Relaxed surfaces of Ag2BeSiO4 (Pca21)

Miller indices refer to the conventional cell with roughly a = 10.2 Å, b = 5.0 Å, c = 14.4 Å. A slab's termination, or an adsorbate's site, needn't be the most stable one. Unless it was free, the lattice is the bulk crystal's, which may come from another functional.

A (201) slab (48 Ag, 24 Be, 96 O and 24 Si atoms), relaxed in r2SCAN with the first 94 atoms held:
192
Lattice="4.9117 0 0 0 30.5202 0 0 0 29.4158" pbc="T T F"
Ag 2.455 13.625 11.471
Ag 2.457 28.886 11.471
O 1.826 1.072 11.562
O 3.085 16.332 11.562
O 3.669 6.945 11.654
O 1.243 22.206 11.654
Ag 2.468 4.141 11.93
O 1.826 8.835 11.941
Ag 2.443 19.401 11.93
O 3.085 24.095 11.941
O 1.413 11.459 12.059
Be 4.751 11.839 12.069
O 3.498 26.719 12.059
Be 0.16 27.099 12.069
O 3.871 10.502 12.394
O 1.04 25.762 12.394
Ag 0.052 2.525 12.526
Ag 4.86 17.785 12.526
O 0.499 5.188 12.734
Si 2.291 10.229 12.672
O 4.413 20.448 12.734
Si 2.621 25.489 12.672
O 1.243 15.031 12.96
O 3.669 30.291 12.96
Be 2.412 0.824 13.079
Be 2.5 16.084 13.079
O 4.413 12.983 13.207
O 0.499 28.243 13.207
Ag 4.824 8.43 13.253
Ag 0.087 23.69 13.253
O 2.903 2.278 13.667
Ag 2.457 6.77 13.694
O 2.009 17.538 13.667
Ag 2.455 22.03 13.694
Si 0.037 14.385 13.855
Si 4.874 29.645 13.855
O 1.2 0.189 13.988
O 3.712 15.45 13.988
Be 0.16 4.999 14.336
O 2.009 10.123 14.284
Be 4.751 20.259 14.336
O 2.903 25.383 14.284
Ag 2.443 12.662 14.487
Ag 2.468 27.922 14.487
O 3.498 4.707 14.58
O 1.413 19.967 14.58
Si 2.621 3.362 14.864
O 1.04 3.749 14.912
Si 2.291 18.623 14.864
O 3.871 19.009 14.912
Ag 4.86 11.025 15.024
Ag 0.052 26.285 15.024
O 0.635 6.355 15.135
O 4.277 21.615 15.135
O 3.712 8.287 15.33
O 0.635 14.057 15.341
O 1.2 23.547 15.33
O 4.277 29.317 15.341
Ag 0.087 1.592 15.527
Ag 4.824 16.852 15.527
Be 2.5 9.349 15.648
Be 2.412 24.61 15.648
Si 0.037 7.535 16.096
Si 4.874 22.796 16.096
Ag 2.455 0.017 16.212
Ag 2.457 15.277 16.212
O 3.085 2.724 16.303
O 1.826 17.984 16.303
O 1.243 8.597 16.395
O 3.669 23.857 16.395
Ag 2.443 5.793 16.671
O 3.085 10.486 16.682
Ag 2.468 21.053 16.671
O 1.826 25.746 16.682
O 3.498 13.11 16.8
Be 0.16 13.491 16.81
O 1.413 28.37 16.8
Be 4.751 28.751 16.81
O 1.04 12.154 17.135
O 3.871 27.414 17.135
Ag 4.86 4.177 17.267
Ag 0.052 19.437 17.267
Si 2.621 11.88 17.413
Si 2.291 27.141 17.413
O 4.413 6.839 17.475
O 0.499 22.099 17.475
O 1.243 1.422 17.701
O 3.669 16.682 17.701
Be 2.5 2.476 17.82
Be 2.412 17.736 17.82
O 0.499 14.634 17.948
O 4.413 29.894 17.948
Ag 0.087 10.081 17.994
Ag 4.824 25.341 17.994
O 3.539 9.475 7.3
O 1.372 24.736 7.3
O 2.835 6.804 7.61
O 2.077 22.064 7.61
Be 0.031 9.893 7.689
Be 4.881 25.153 7.689
Ag 0.137 6.636 7.772
O 1.048 8.728 7.776
Ag 4.774 21.896 7.772
O 3.864 23.988 7.776
Si 2.618 8.386 8.03
Si 2.294 23.646 8.03
O 3.532 13.243 8.251
O 1.379 28.503 8.251
O 0.401 11.217 8.433
O 4.511 26.478 8.433
Be 2.487 14.265 8.675
Be 2.424 29.525 8.675
Ag 2.265 5.1 8.892
Ag 2.646 20.36 8.892
O 2.094 0.48 9.019
Si 4.784 12.641 9.045
O 2.818 15.74 9.019
Si 0.127 27.901 9.045
O 1.107 13.714 9.153
O 3.805 28.974 9.153
Ag 2.462 11.002 9.533
Ag 2.45 26.262 9.533
O 2.931 8.52 9.642
O 1.981 23.78 9.642
O 1.451 3.035 9.769
O 3.461 18.295 9.769
Be 4.847 3.284 9.994
Be 0.065 18.544 9.994
Si 2.321 1.648 10.083
Si 2.591 16.908 10.083
O 3.885 2.111 10.195
O 1.027 17.371 10.195
Ag 0.063 9.321 10.343
Ag 4.849 24.581 10.343
O 4.316 4.691 10.378
O 0.595 19.951 10.378
O 1.219 6.635 10.59
O 4.272 12.378 10.603
Ag 0.022 15.137 10.586
O 3.692 21.895 10.59
O 0.639 27.638 10.603
Ag 4.889 30.397 10.586
Be 2.41 7.7 10.905
Be 2.502 22.96 10.905
Si 4.893 5.912 11.33
Si 0.018 21.172 11.33
O 2.086 3.966 18.442
Ag 2.413 8.354 18.413
O 2.825 19.226 18.442
Ag 2.498 23.614 18.413
Si 0.082 0.757 18.642
Si 4.83 16.017 18.642
O 3.722 1.803 18.805
O 1.19 17.064 18.805
Be 4.726 6.777 19.053
O 2.837 11.753 19.061
Be 0.186 22.037 19.053
O 2.074 27.014 19.061
Ag 2.432 14.421 19.23
Ag 2.48 29.681 19.23
O 1.357 6.415 19.285
O 3.555 21.675 19.285
Si 2.249 5.108 19.633
O 4.433 8.312 19.608
Ag 0.067 12.719 19.566
Si 2.663 20.368 19.633
O 0.478 23.572 19.608
Ag 4.844 27.979 19.566
O 3.795 5.614 19.786
O 1.117 20.874 19.786
O 0.762 0.351 20.08
Ag 4.566 3.464 20.101
O 4.15 15.611 20.08
Ag 0.346 18.724 20.101
Be 2.375 10.791 20.218
Be 2.536 26.051 20.218
O 0.891 10.474 20.396
O 4.021 25.734 20.396
Ag 1.923 2.139 20.771
Ag 2.988 17.399 20.771
Si 4.722 9.323 20.86
Si 0.189 24.583 20.86
O 1.693 4.424 21.036
O 3.219 19.684 21.036
O 3.358 10.148 21.187
O 1.554 25.408 21.187
Ag 0.649 6.294 21.796
Ag 4.263 21.555 21.796
O 0.187 8.426 22.183
O 4.725 23.686 22.183
Ag 2.458 8.341 22.331
Ag 2.453 23.601 22.331
